Relaxed crystal structures

Hg4Zn8O11(OH) (P1), no spin, relaxed in r2SCAN:
{"group": "P1", "cell": {"a": 6.813, "b": 10.729, "c": 5.734, "alpha": 81.24, "beta": 54.68, "gamma": 73.04}, "sites": [["Hg", "1a", 0.8352, 0.343, 0.0049], ["Hg", "1a", 0.1603, 0.6765, 0.041], ["Hg", "1a", 0.5782, 0.8586, 0.5239], ["Hg", "1a", 1.0166, 0.1297, 0.5158], ["Zn", "1a", 0.5269, 0.0074, 1.0067], ["Zn", "1a", 0.2518, 0.5107, 0.519], ["Zn", "1a", 0.0093, 0.0168, 1.0512], ["Zn", "1a", 0.747, 0.5272, 0.4937], ["Zn", "1a", 0.6688, 0.6827, 1.0158], ["Zn", "1a", 0.3072, 0.3441, 1.0399], ["Zn", "1a", 0.4354, 0.1834, 0.5275], ["Zn", "1a", 0.1032, 0.8303, 0.5349], ["O", "1a", 0.5999, 0.5327, 0.2772], ["O", "1a", 0.1086, 0.4897, 0.3089], ["O", "1a", 0.3518, 0.043, 0.8116], ["O", "1a", 0.8872, 0.9785, 0.8296], ["O", "1a", 0.9786, 0.8657, 0.2929], ["O", "1a", 0.7916, 0.1739, 0.3089], ["O", "1a", 0.6513, 0.3698, 0.7356], ["O", "1a", 0.5696, 0.6704, 0.7636], ["O", "1a", 0.3732, 0.1803, 0.2254], ["O", "1a", 0.4482, 0.8489, 0.2443], ["O", "1a", 0.0309, 0.6719, 0.7542], ["O", "1a", 0.2373, 0.35, 0.7477], ["H", "1a", 0.6938, 0.3098, 0.5917]]}
